Relaxed structures from a DFT study of interstitial O at the coincidence interface of tetragonal MoSi2(110) with Ta-terminated WC-type TaN(0001)

They can include metastable forms and reference structures, such as a clean host or a free molecule. Learned potentials proposed many of the starting structures, and made any amorphous part.

A periodic cell (Mo24N27OSi48Ta36), relaxed in r2SCAN with the first 30 atoms held:
136
Lattice="9.0347 0 0 4.4959 7.8367 0 -0.1181 0.2051 24.6637" pbc="T T T"
Si 6.396 1.415 0.064
Si 6.456 6.654 0.063
N 3.025 5.264 20.648
N 9.002 5.301 20.585
N 1.533 2.676 20.651
N 4.552 2.669 20.668
N 7.564 2.652 20.658
N 6.036 5.262 20.691
N 4.522 7.891 20.704
N 7.547 7.896 20.689
N 10.575 7.888 20.663
Ta 10.449 4.485 22.004
Ta 9.118 1.787 22.111
Ta 3.07 1.867 22.112
Ta 4.491 4.326 22.139
Ta 7.537 4.374 22.051
Ta 9.072 7.039 22.062
Ta 12.073 6.965 22.113
Ta 6.097 1.79 22.206
Ta 6.049 6.993 22.217
Si 8.618 5.545 24.273
Si 1.763 1.58 24.407
Si 4.114 2.877 24.397
Si 8.509 3.006 24.384
Si 4.082 5.661 24.409
Si 10.723 6.897 24.375
Mo 4.014 0.326 24.519
Mo 8.524 0.362 24.508
Mo 10.94 4.186 24.495
Mo 6.291 4.3 24.497
Si 9.835 3.413 2.026
Si 3.034 4.708 2.048
Si 0.774 0.8 2.068
Si 5.27 0.78 2.138
Mo 3.044 2.094 2.084
Mo 7.567 2.12 2.086
Si 5.297 3.42 2.07
Si 7.555 4.716 2.059
Mo 5.275 6.022 2.102
Mo 9.814 6.012 2.058
Si 7.567 7.339 2.139
Si 12.058 7.33 2.074
Mo 8.692 0.158 4.342
Si 1.927 1.475 4.335
Si 4.151 2.76 4.335
Si 8.686 2.765 4.348
Mo 6.427 4.073 4.339
Mo 10.942 4.075 4.338
Si 8.697 5.379 4.327
Si 10.923 6.671 4.325
Mo 4.179 0.149 4.357
Si 6.45 1.472 4.354
Si 4.168 5.383 4.357
Si 6.399 6.675 4.355
Si 0.786 0.813 6.598
Si 5.289 0.814 6.624
Mo 3.046 2.12 6.611
Mo 7.564 2.12 6.606
Si 5.306 3.432 6.59
Si 9.836 3.434 6.612
Si 3.023 4.72 6.61
Si 7.538 4.723 6.592
Mo 5.294 6.041 6.611
Mo 9.807 6.044 6.593
Si 7.557 7.359 6.613
Si 12.088 7.358 6.592
Si 8.703 5.415 8.814
Si 10.904 6.681 8.795
Mo 4.186 0.191 8.886
Mo 8.725 0.17 8.866
Si 1.939 1.496 8.919
Si 6.447 1.487 8.867
Si 4.165 2.793 8.9
Si 8.687 2.772 8.875
Mo 6.418 4.084 8.851
Mo 10.935 4.093 8.869
Si 4.172 5.393 8.875
Si 6.427 6.704 8.889
Si 7.564 4.787 10.892
Si 12.021 7.292 10.86
Mo 7.549 2.132 11.108
Mo 3.045 2.281 11.132
Mo 5.312 6.039 11.113
Mo 9.791 6.039 11.086
Si 5.233 0.75 11.182
Si 0.899 0.752 11.205
Si 5.396 3.465 11.212
Si 9.737 3.477 11.207
Si 3.004 4.821 11.244
Si 7.555 7.412 11.392
O 7.543 0.937 12.866
Ta 7.524 4.431 13.419
Ta 12.061 6.805 13.445
Ta 5.852 1.89 13.462
Ta 9.229 1.895 13.458
Ta 4.453 4.4 13.513
Ta 10.62 4.396 13.531
Ta 3.031 1.635 13.639
Ta 5.976 7.018 13.583
Ta 9.072 7.018 13.57
N 7.541 2.691 14.925
N 6.021 5.268 14.946
N 9.047 5.269 14.944
N 1.543 2.651 15.004
N 4.507 2.656 15.009
N 3.03 5.255 15.003
N 7.526 7.822 15.045
N 4.533 7.867 14.98
N 10.523 7.871 14.972
Ta 7.539 4.389 16.348
Ta 3.03 1.777 16.427
Ta 6.045 1.785 16.364
Ta 9.048 1.785 16.363
Ta 4.529 4.387 16.391
Ta 10.552 4.389 16.381
Ta 6.024 7 16.414
Ta 9.041 7 16.398
Ta 12.05 7.016 16.366
N 1.518 2.654 17.819
N 4.547 2.655 17.833
N 7.544 2.652 17.799
N 3.026 5.274 17.811
N 6.032 5.266 17.82
N 9.039 5.262 17.797
N 4.517 7.883 17.82
N 7.525 7.877 17.842
N 10.555 7.89 17.811
Ta 9.062 1.788 19.243
Ta 7.537 4.402 19.219
Ta 10.548 4.405 19.219
Ta 9.039 7.02 19.234
Ta 12.058 7.011 19.245
Ta 3.034 1.788 19.266
Ta 6.055 1.787 19.259
Ta 4.534 4.403 19.259
Ta 6.03 7.014 19.282

A periodic cell (Mo24N27OSi48Ta36), relaxed in r2SCAN with the first 30 atoms held:
136
Lattice="9.0347 0 0 4.4959 7.8367 0 -0.1181 0.2051 24.6637" pbc="T T T"
Si 6.396 1.415 0.064
Si 6.456 6.654 0.063
N 3.025 5.264 20.648
N 9.002 5.301 20.585
N 1.533 2.676 20.651
N 4.552 2.669 20.668
N 7.564 2.652 20.658
N 6.036 5.262 20.691
N 4.522 7.891 20.704
N 7.547 7.896 20.689
N 10.575 7.888 20.663
Ta 10.449 4.485 22.004
Ta 9.118 1.787 22.111
Ta 3.07 1.867 22.112
Ta 4.491 4.326 22.139
Ta 7.537 4.374 22.051
Ta 9.072 7.039 22.062
Ta 12.073 6.965 22.113
Ta 6.097 1.79 22.206
Ta 6.049 6.993 22.217
Si 8.618 5.545 24.273
Si 1.763 1.58 24.407
Si 4.114 2.877 24.397
Si 8.509 3.006 24.384
Si 4.082 5.661 24.409
Si 10.723 6.897 24.375
Mo 4.014 0.326 24.519
Mo 8.524 0.362 24.508
Mo 10.94 4.186 24.495
Mo 6.291 4.3 24.497
Si 9.83 3.389 2.022
Si 3.03 4.684 2.047
Si 0.768 0.777 2.067
Si 5.265 0.756 2.134
Mo 3.038 2.07 2.082
Mo 7.563 2.097 2.087
Si 5.292 3.396 2.066
Si 7.55 4.693 2.058
Mo 5.27 5.999 2.099
Mo 9.809 5.988 2.054
Si 7.563 7.315 2.138
Si 12.053 7.307 2.069
Mo 8.683 0.112 4.339
Si 1.918 1.429 4.329
Si 6.441 1.426 4.35
Si 4.142 2.714 4.332
Si 8.674 2.718 4.347
Mo 6.416 4.028 4.335
Mo 10.933 4.029 4.334
Si 8.688 5.335 4.321
Si 10.915 6.627 4.318
Mo 4.17 0.104 4.354
Si 4.159 5.338 4.352
Si 6.39 6.63 4.352
Si 0.773 0.748 6.593
Si 5.276 0.744 6.62
Mo 3.034 2.054 6.609
Mo 7.549 2.053 6.603
Si 5.293 3.364 6.582
Si 9.822 3.364 6.6
Si 3.009 4.655 6.606
Si 7.521 4.655 6.577
Mo 5.28 5.974 6.606
Mo 9.793 5.978 6.583
Si 7.542 7.295 6.609
Si 12.072 7.292 6.591
Mo 6.408 3.993 8.848
Si 8.672 5.316 8.766
Si 10.881 6.593 8.806
Mo 4.162 0.087 8.883
Mo 8.704 0.088 8.86
Si 1.915 1.407 8.921
Si 6.426 1.388 8.877
Si 4.154 2.701 8.884
Si 8.671 2.683 8.872
Mo 10.917 4.013 8.856
Si 4.167 5.309 8.866
Si 6.407 6.62 8.886
Si 7.567 4.685 10.885
Si 12.043 7.235 10.881
Mo 7.55 1.997 11.109
Mo 3.042 2.159 11.107
Si 3.038 4.68 11.125
Mo 5.316 5.932 11.117
Mo 9.783 5.916 11.077
Si 5.27 0.679 11.194
Si 5.394 3.347 11.209
Si 9.733 3.341 11.206
Si 0.768 0.657 11.263
Si 7.536 7.317 11.326
O 10.602 6.234 12.953
Ta 7.517 4.435 13.409
Ta 5.985 1.823 13.501
Ta 9.094 1.868 13.542
Ta 10.682 4.29 13.48
Ta 4.429 4.415 13.48
Ta 12.288 7.262 13.451
Ta 3.033 1.707 13.636
Ta 6.027 7.033 13.595
Ta 8.944 7.141 13.57
N 7.554 2.689 14.928
N 6.024 5.3 14.939
N 9.025 5.293 14.934
N 6.075 0.138 14.987
N 1.545 2.69 15.011
N 4.539 2.695 14.985
N 3.07 5.29 14.978
N 4.556 7.942 15.024
N 7.533 7.867 15.069
Ta 7.551 4.425 16.347
Ta 3.041 1.809 16.428
Ta 6.055 1.822 16.386
Ta 9.072 1.825 16.4
Ta 4.542 4.424 16.376
Ta 10.563 4.437 16.356
Ta 6.039 7.035 16.427
Ta 9.059 7.03 16.392
Ta 12.064 7.045 16.368
N 1.532 2.682 17.821
N 4.552 2.679 17.833
N 7.554 2.679 17.812
N 3.032 5.297 17.8
N 6.041 5.291 17.82
N 9.049 5.289 17.789
N 4.529 7.902 17.834
N 7.536 7.9 17.844
N 10.562 7.908 17.815
Ta 7.541 4.415 19.219
Ta 10.554 4.418 19.213
Ta 9.044 7.032 19.233
Ta 12.064 7.023 19.246
Ta 3.04 1.801 19.267
Ta 6.059 1.799 19.265
Ta 9.066 1.801 19.253
Ta 4.537 4.415 19.255
Ta 6.035 7.025 19.286

A periodic cell (Mo24N27OSi48Ta36), relaxed in r2SCAN with the first 30 atoms held:
136
Lattice="9.0347 0 0 4.4959 7.8367 0 -0.1181 0.2051 24.6637" pbc="T T T"
Si 6.396 1.415 0.064
Si 6.456 6.654 0.063
N 3.025 5.264 20.648
N 9.002 5.301 20.585
N 1.533 2.676 20.651
N 4.552 2.669 20.668
N 7.564 2.652 20.658
N 6.036 5.262 20.691
N 4.522 7.891 20.704
N 7.547 7.896 20.689
N 10.575 7.888 20.663
Ta 10.449 4.485 22.004
Ta 9.118 1.787 22.111
Ta 3.07 1.867 22.112
Ta 4.491 4.326 22.139
Ta 7.537 4.374 22.051
Ta 9.072 7.039 22.062
Ta 12.073 6.965 22.113
Ta 6.097 1.79 22.206
Ta 6.049 6.993 22.217
Si 8.618 5.545 24.273
Si 1.763 1.58 24.407
Si 4.114 2.877 24.397
Si 8.509 3.006 24.384
Si 4.082 5.661 24.409
Si 10.723 6.897 24.375
Mo 4.014 0.326 24.519
Mo 8.524 0.362 24.508
Mo 10.94 4.186 24.495
Mo 6.291 4.3 24.497
Si 9.869 3.352 2.024
Si 3.07 4.647 2.045
Si 0.806 0.741 2.068
Si 5.306 0.717 2.138
Mo 3.078 2.034 2.083
Mo 7.601 2.061 2.087
Si 5.331 3.362 2.071
Si 7.589 4.659 2.056
Mo 5.31 5.962 2.103
Mo 9.849 5.953 2.056
Si 7.603 7.276 2.139
Si 12.091 7.271 2.071
Mo 8.758 0.041 4.341
Si 1.994 1.358 4.334
Si 4.218 2.644 4.333
Si 8.75 2.649 4.346
Mo 6.493 3.958 4.338
Mo 11.009 3.958 4.335
Si 8.764 5.263 4.324
Si 10.99 6.554 4.322
Si 6.518 1.357 4.353
Si 4.233 5.266 4.356
Si 6.467 6.559 4.354
Mo 8.742 7.868 4.358
Si 0.883 0.645 6.594
Si 5.389 0.642 6.615
Mo 3.142 1.952 6.608
Mo 7.663 1.954 6.607
Si 5.403 3.261 6.588
Si 9.933 3.26 6.6
Si 3.12 4.546 6.613
Si 7.634 4.554 6.588
Mo 5.387 5.872 6.606
Mo 9.909 5.866 6.591
Si 7.657 7.187 6.618
Si 12.183 7.191 6.59
Mo 6.547 3.855 8.847
Si 8.838 5.177 8.807
Si 11.033 6.456 8.792
Si 2.072 1.26 8.916
Si 6.568 1.255 8.874
Si 4.309 2.547 8.897
Si 8.824 2.558 8.884
Mo 11.093 3.856 8.888
Si 4.31 5.173 8.865
Si 6.54 6.479 8.872
Mo 8.805 7.77 8.872
Mo 13.335 7.806 8.861
Si 7.743 4.468 10.883
Si 12.146 7.075 10.853
Mo 3.328 1.811 11.117
Mo 7.718 1.877 11.114
Mo 5.455 5.759 11.107
Mo 9.94 5.76 11.082
Si 5.511 0.473 11.236
Si 0.942 0.646 11.213
Si 5.543 3.209 11.22
Si 3.092 4.456 11.177
Si 7.706 7.001 11.204
Si 10.009 3.131 11.358
O 4.468 6.243 12.902
Ta 7.487 4.485 13.417
Ta 11.822 7.256 13.443
Ta 5.935 1.849 13.512
Ta 4.419 4.297 13.458
Ta 6.121 7.244 13.473
Ta 9.001 7.186 13.531
Ta 8.973 1.863 13.573
Ta 10.512 4.536 13.563
Ta 2.849 1.951 13.654
N 7.484 2.738 14.944
N 6.013 5.334 14.928
N 8.998 5.368 14.943
N 2.99 0.145 15.013
N -0.031 0.156 14.983
N 5.987 0.154 15.001
N 4.467 2.727 15.009
N 10.448 2.775 15.037
N 2.954 5.336 14.978
Ta 7.491 4.475 16.347
Ta 2.985 1.857 16.431
Ta 5.993 1.864 16.392
Ta 9.003 1.859 16.406
Ta 4.491 4.473 16.363
Ta 10.504 4.477 16.393
Ta 5.984 7.075 16.373
Ta 8.992 7.087 16.386
Ta 12.015 7.079 16.364
N 1.49 2.706 17.832
N 4.515 2.71 17.834
N 7.508 2.709 17.816
N 3.004 5.327 17.806
N 6.002 5.326 17.805
N 9.003 5.326 17.797
N 4.495 7.922 17.82
N 7.495 7.926 17.831
N 10.522 7.937 17.816
Ta 7.519 4.434 19.219
Ta 10.533 4.435 19.222
Ta 9.022 7.047 19.233
Ta 12.044 7.038 19.244
Ta 3.02 1.815 19.266
Ta 6.039 1.814 19.267
Ta 9.047 1.814 19.254
Ta 4.519 4.431 19.251
Ta 6.016 7.041 19.271

A periodic cell (Mo24N27OSi48Ta36), relaxed in r2SCAN with the first 30 atoms held:
136
Lattice="9.0347 0 0 4.4959 7.8367 0 -0.1181 0.2051 24.6637" pbc="T T T"
Si 6.396 1.415 0.064
Si 6.456 6.654 0.063
N 3.025 5.264 20.648
N 9.002 5.301 20.585
N 1.533 2.676 20.651
N 4.552 2.669 20.668
N 7.564 2.652 20.658
N 6.036 5.262 20.691
N 4.522 7.891 20.704
N 7.547 7.896 20.689
N 10.575 7.888 20.663
Ta 10.449 4.485 22.004
Ta 9.118 1.787 22.111
Ta 3.07 1.867 22.112
Ta 4.491 4.326 22.139
Ta 7.537 4.374 22.051
Ta 9.072 7.039 22.062
Ta 12.073 6.965 22.113
Ta 6.097 1.79 22.206
Ta 6.049 6.993 22.217
Si 8.618 5.545 24.273
Si 1.763 1.58 24.407
Si 4.114 2.877 24.397
Si 8.509 3.006 24.384
Si 4.082 5.661 24.409
Si 10.723 6.897 24.375
Mo 4.014 0.326 24.519
Mo 8.524 0.362 24.508
Mo 10.94 4.186 24.495
Mo 6.291 4.3 24.497
Si 9.83 3.407 2.02
Si 3.03 4.702 2.042
Mo 9.809 6.005 2.047
Si 0.769 0.794 2.063
Si 5.266 0.774 2.131
Mo 3.039 2.088 2.074
Mo 7.564 2.115 2.079
Si 5.292 3.414 2.063
Si 7.551 4.71 2.054
Mo 5.269 6.016 2.093
Si 7.562 7.333 2.132
Si 12.053 7.324 2.066
Mo 4.171 0.138 4.339
Mo 8.684 0.146 4.328
Si 1.92 1.464 4.323
Si 6.444 1.462 4.34
Si 4.144 2.75 4.326
Si 8.678 2.754 4.339
Mo 6.419 4.062 4.325
Mo 10.934 4.064 4.322
Si 4.157 5.369 4.34
Si 8.689 5.368 4.316
Si 6.392 6.664 4.343
Si 10.915 6.659 4.314
Si 0.773 0.801 6.577
Si 5.282 0.798 6.587
Mo 3.038 2.102 6.59
Mo 7.551 2.104 6.588
Si 5.294 3.415 6.582
Si 9.824 3.418 6.6
Si 3.01 4.703 6.593
Si 7.527 4.703 6.575
Mo 5.28 6.022 6.582
Mo 9.793 6.032 6.57
Si 7.55 7.347 6.595
Si 12.071 7.339 6.577
Mo 8.695 0.148 8.832
Mo 6.413 4.059 8.836
Mo 10.927 4.076 8.826
Si 8.696 5.374 8.798
Si 6.374 6.669 8.799
Si 10.897 6.659 8.792
Mo 4.162 0.164 8.854
Si 1.908 1.491 8.899
Si 6.423 1.459 8.859
Si 4.155 2.768 8.893
Si 8.674 2.751 8.868
Si 4.152 5.36 8.861
Si 7.552 4.761 10.912
Si 12.024 7.307 10.875
Si 7.509 7.316 10.958
Mo 7.542 2.052 11.085
Mo 3.009 2.276 11.113
Mo 5.299 5.992 11.076
Mo 9.787 5.981 11.064
Si 0.768 0.723 11.2
Si 5.335 0.683 11.238
Si 5.379 3.39 11.197
Si 9.738 3.412 11.2
Si 3 4.792 11.211
O 7.546 7.773 12.618
Ta 7.541 4.392 13.42
Ta 12.085 7.04 13.414
Ta 6.011 1.83 13.509
Ta 9.086 1.832 13.515
Ta 4.445 4.389 13.485
Ta 10.642 4.378 13.503
Ta 5.963 6.99 13.626
Ta 9.127 6.999 13.606
Ta 3.042 1.707 13.674
N 7.554 2.651 14.938
N 9.071 5.275 14.948
N 1.543 2.661 14.992
N 4.528 2.67 14.996
N 3.035 5.277 14.962
N 6.02 5.269 14.953
N 4.517 7.891 14.98
N 10.566 7.898 14.973
N 7.536 7.854 15.083
Ta 3.038 1.786 16.438
Ta 6.052 1.794 16.386
Ta 9.059 1.794 16.384
Ta 4.537 4.402 16.383
Ta 7.547 4.399 16.353
Ta 10.559 4.403 16.372
Ta 6.03 7.007 16.429
Ta 9.052 7.008 16.413
Ta 12.06 7.02 16.37
N 1.524 2.662 17.824
N 4.553 2.663 17.838
N 7.55 2.66 17.81
N 3.031 5.281 17.805
N 6.038 5.269 17.824
N 9.044 5.266 17.799
N 4.523 7.885 17.83
N 10.562 7.894 17.821
N 7.531 7.883 17.851
Ta 7.539 4.405 19.222
Ta 10.552 4.408 19.219
Ta 9.042 7.023 19.239
Ta 12.061 7.014 19.248
Ta 3.038 1.792 19.271
Ta 6.058 1.79 19.266
Ta 9.065 1.791 19.251
Ta 4.536 4.406 19.258
Ta 6.032 7.017 19.288

A periodic cell (Mo24N27OSi48Ta36), relaxed in r2SCAN with the first 30 atoms held:
136
Lattice="9.0347 0 0 4.4959 7.8367 0 -0.1181 0.2051 24.6637" pbc="T T T"
Si 6.396 1.415 0.064
Si 6.456 6.654 0.063
N 3.025 5.264 20.648
N 9.002 5.301 20.585
N 1.533 2.676 20.651
N 4.552 2.669 20.668
N 7.564 2.652 20.658
N 6.036 5.262 20.691
N 4.522 7.891 20.704
N 7.547 7.896 20.689
N 10.575 7.888 20.663
Ta 10.449 4.485 22.004
Ta 9.118 1.787 22.111
Ta 3.07 1.867 22.112
Ta 4.491 4.326 22.139
Ta 7.537 4.374 22.051
Ta 9.072 7.039 22.062
Ta 12.073 6.965 22.113
Ta 6.097 1.79 22.206
Ta 6.049 6.993 22.217
Si 8.618 5.545 24.273
Si 1.763 1.58 24.407
Si 4.114 2.877 24.397
Si 8.509 3.006 24.384
Si 4.082 5.661 24.409
Si 10.723 6.897 24.375
Mo 4.014 0.326 24.519
Mo 8.524 0.362 24.508
Mo 10.94 4.186 24.495
Mo 6.291 4.3 24.497
Si 9.844 3.388 2.02
Si 3.045 4.683 2.044
Si 0.782 0.775 2.065
Si 5.279 0.753 2.133
Mo 3.053 2.069 2.08
Mo 7.577 2.096 2.083
Si 5.306 3.396 2.066
Si 7.564 4.692 2.054
Mo 5.284 5.997 2.098
Mo 9.823 5.987 2.052
Si 7.577 7.314 2.136
Si 12.067 7.305 2.068
Mo 8.711 0.11 4.335
Si 1.947 1.427 4.327
Si 6.467 1.423 4.342
Si 4.17 2.712 4.329
Si 8.704 2.717 4.341
Mo 6.446 4.025 4.331
Mo 10.961 4.028 4.329
Si 4.188 5.335 4.348
Si 8.716 5.332 4.319
Si 10.941 6.623 4.316
Mo 4.197 0.101 4.352
Si 6.419 6.627 4.351
Si 0.817 0.741 6.583
Si 5.315 0.741 6.614
Mo 7.59 2.049 6.591
Mo 3.075 2.054 6.603
Si 5.336 3.362 6.579
Si 9.869 3.364 6.597
Si 3.052 4.651 6.591
Si 7.566 4.656 6.58
Mo 5.321 5.97 6.601
Mo 9.835 5.971 6.582
Si 7.585 7.292 6.615
Si 12.109 7.284 6.581
Si 8.715 2.662 8.816
Mo 6.463 3.995 8.835
Si 8.738 5.32 8.802
Si 10.939 6.586 8.793
Mo 13.238 7.906 8.839
Mo 4.218 0.088 8.883
Si 1.965 1.398 8.924
Si 6.479 1.384 8.864
Si 4.219 2.702 8.873
Mo 10.973 3.998 8.864
Si 4.213 5.296 8.867
Si 6.455 6.614 8.883
Si 7.578 4.719 10.899
Si 12.04 7.245 10.868
Si 9.725 3.405 11.035
Mo 7.629 2.012 11.081
Mo 3.203 2.11 11.057
Mo 5.346 5.923 11.111
Mo 9.812 5.922 11.098
Si 0.731 0.581 11.229
Si 5.347 0.658 11.21
Si 5.46 3.336 11.217
Si 3.067 4.773 11.23
Si 7.573 7.342 11.325
O 1.578 2.748 12.455
Ta 7.497 4.435 13.414
Ta 12.071 7.089 13.41
Ta 5.964 1.825 13.499
Ta 4.46 4.404 13.484
Ta 9.04 7.087 13.546
Ta 9.016 1.837 13.578
Ta 10.582 4.492 13.579
Ta 6.008 7.031 13.562
Ta 2.967 1.755 13.661
N 7.515 2.68 14.937
N 6.004 5.303 14.947
N 9.047 5.318 14.944
N 1.494 2.699 15.033
N 4.5 2.675 14.987
N 3.011 5.31 14.961
N 4.498 7.922 14.973
N 7.522 7.887 15.031
N 10.534 7.934 14.967
Ta 3.02 1.807 16.432
Ta 6.029 1.814 16.383
Ta 9.039 1.815 16.403
Ta 4.519 4.424 16.376
Ta 7.526 4.424 16.352
Ta 10.539 4.433 16.393
Ta 6.017 7.032 16.406
Ta 9.032 7.035 16.392
Ta 12.044 7.045 16.366
N 1.514 2.676 17.829
N 4.538 2.679 17.833
N 7.533 2.678 17.813
N 3.023 5.299 17.808
N 6.025 5.291 17.814
N 9.027 5.29 17.799
N 4.514 7.897 17.828
N 7.519 7.897 17.84
N 10.547 7.907 17.814
Ta 7.532 4.415 19.221
Ta 10.545 4.418 19.222
Ta 9.035 7.031 19.234
Ta 12.056 7.022 19.247
Ta 3.031 1.799 19.269
Ta 6.05 1.799 19.265
Ta 9.058 1.799 19.255
Ta 4.53 4.415 19.256
Ta 6.026 7.025 19.281

A periodic cell (Mo24N27OSi48Ta36), relaxed in r2SCAN with the first 30 atoms held:
136
Lattice="9.0347 0 0 4.4959 7.8367 0 -0.1181 0.2051 24.6637" pbc="T T T"
Si 6.396 1.415 0.064
Si 6.456 6.654 0.063
N 3.025 5.264 20.648
N 9.002 5.301 20.585
N 1.533 2.676 20.651
N 4.552 2.669 20.668
N 7.564 2.652 20.658
N 6.036 5.262 20.691
N 4.522 7.891 20.704
N 7.547 7.896 20.689
N 10.575 7.888 20.663
Ta 10.449 4.485 22.004
Ta 9.118 1.787 22.111
Ta 3.07 1.867 22.112
Ta 4.491 4.326 22.139
Ta 7.537 4.374 22.051
Ta 9.072 7.039 22.062
Ta 12.073 6.965 22.113
Ta 6.097 1.79 22.206
Ta 6.049 6.993 22.217
Si 8.618 5.545 24.273
Si 1.763 1.58 24.407
Si 4.114 2.877 24.397
Si 8.509 3.006 24.384
Si 4.082 5.661 24.409
Si 10.723 6.897 24.375
Mo 4.014 0.326 24.519
Mo 8.524 0.362 24.508
Mo 10.94 4.186 24.495
Mo 6.291 4.3 24.497
Si 9.857 3.404 2.019
Si 3.059 4.7 2.038
Si 7.579 4.71 2.049
Mo 9.838 6.004 2.047
Si 0.797 0.793 2.06
Si 5.293 0.771 2.132
Mo 3.068 2.087 2.073
Mo 7.59 2.113 2.076
Si 5.32 3.413 2.064
Mo 5.297 6.014 2.096
Si 7.59 7.331 2.132
Si 12.081 7.322 2.067
Mo 4.223 0.133 4.342
Mo 8.737 0.143 4.324
Si 1.972 1.46 4.322
Si 6.494 1.457 4.34
Si 4.196 2.745 4.319
Si 8.729 2.751 4.334
Mo 6.471 4.059 4.323
Mo 10.987 4.061 4.319
Si 4.213 5.369 4.344
Si 8.739 5.364 4.312
Si 6.445 6.661 4.344
Si 10.968 6.657 4.308
Si 0.853 0.793 6.573
Si 5.355 0.793 6.601
Mo 3.11 2.099 6.582
Mo 7.63 2.096 6.583
Si 5.369 3.409 6.574
Si 9.903 3.412 6.589
Si 3.093 4.699 6.581
Si 7.6 4.703 6.571
Mo 5.357 6.024 6.59
Mo 9.873 6.022 6.565
Si 7.622 7.34 6.607
Si 12.154 7.34 6.571
Si 11.016 6.667 8.743
Mo 8.802 0.146 8.845
Si 8.765 2.74 8.827
Mo 6.495 4.049 8.809
Mo 11.031 4.068 8.828
Si 8.785 5.388 8.777
Mo 4.269 0.156 8.857
Si 2.025 1.46 8.893
Si 6.518 1.456 8.867
Si 4.254 2.761 8.866
Si 4.261 5.362 8.866
Si 6.502 6.675 8.871
Si 7.646 4.706 10.862
Si 12.117 7.314 10.869
Mo 9.887 6.01 10.978
Mo 7.669 2.097 11.084
Mo 3.201 2.225 11.086
Si 9.935 3.305 11.053
Mo 5.419 5.985 11.103
Si 5.404 0.679 11.22
Si 5.483 3.406 11.213
Si 3.072 4.804 11.225
Si 0.901 0.737 11.293
Si 7.601 7.442 11.28
O 8.945 5.283 12.627
Ta 12.048 7.016 13.411
Ta 5.912 1.806 13.501
Ta 8.975 1.825 13.534
Ta 4.399 4.388 13.49
Ta 7.364 4.356 13.496
Ta 10.519 4.383 13.536
Ta 2.929 1.677 13.611
Ta 5.952 7.007 13.577
Ta 9.011 7.028 13.597
N 2.983 5.252 14.949
N 4.455 2.645 14.974
N 1.48 2.672 14.993
N 7.475 2.655 14.955
N 5.966 5.258 14.969
N 7.506 7.838 15.037
N 4.46 7.885 14.976
N 10.491 7.905 14.964
N 9.013 5.274 15.052
Ta 2.99 1.78 16.413
Ta 6 1.786 16.382
Ta 9.017 1.786 16.39
Ta 4.488 4.392 16.378
Ta 7.497 4.395 16.387
Ta 10.514 4.4 16.392
Ta 5.989 7.006 16.413
Ta 9.008 7.006 16.418
Ta 12.013 7.015 16.365
N 1.495 2.655 17.825
N 4.516 2.657 17.829
N 7.517 2.652 17.819
N 3.001 5.278 17.808
N 6.002 5.273 17.826
N 9.015 5.268 17.815
N 4.494 7.881 17.825
N 7.498 7.881 17.845
N 10.531 7.891 17.82
Ta 7.522 4.404 19.231
Ta 10.536 4.405 19.224
Ta 9.025 7.023 19.241
Ta 12.045 7.012 19.246
Ta 3.021 1.789 19.265
Ta 6.041 1.788 19.266
Ta 9.048 1.788 19.252
Ta 4.519 4.404 19.257
Ta 6.016 7.015 19.284
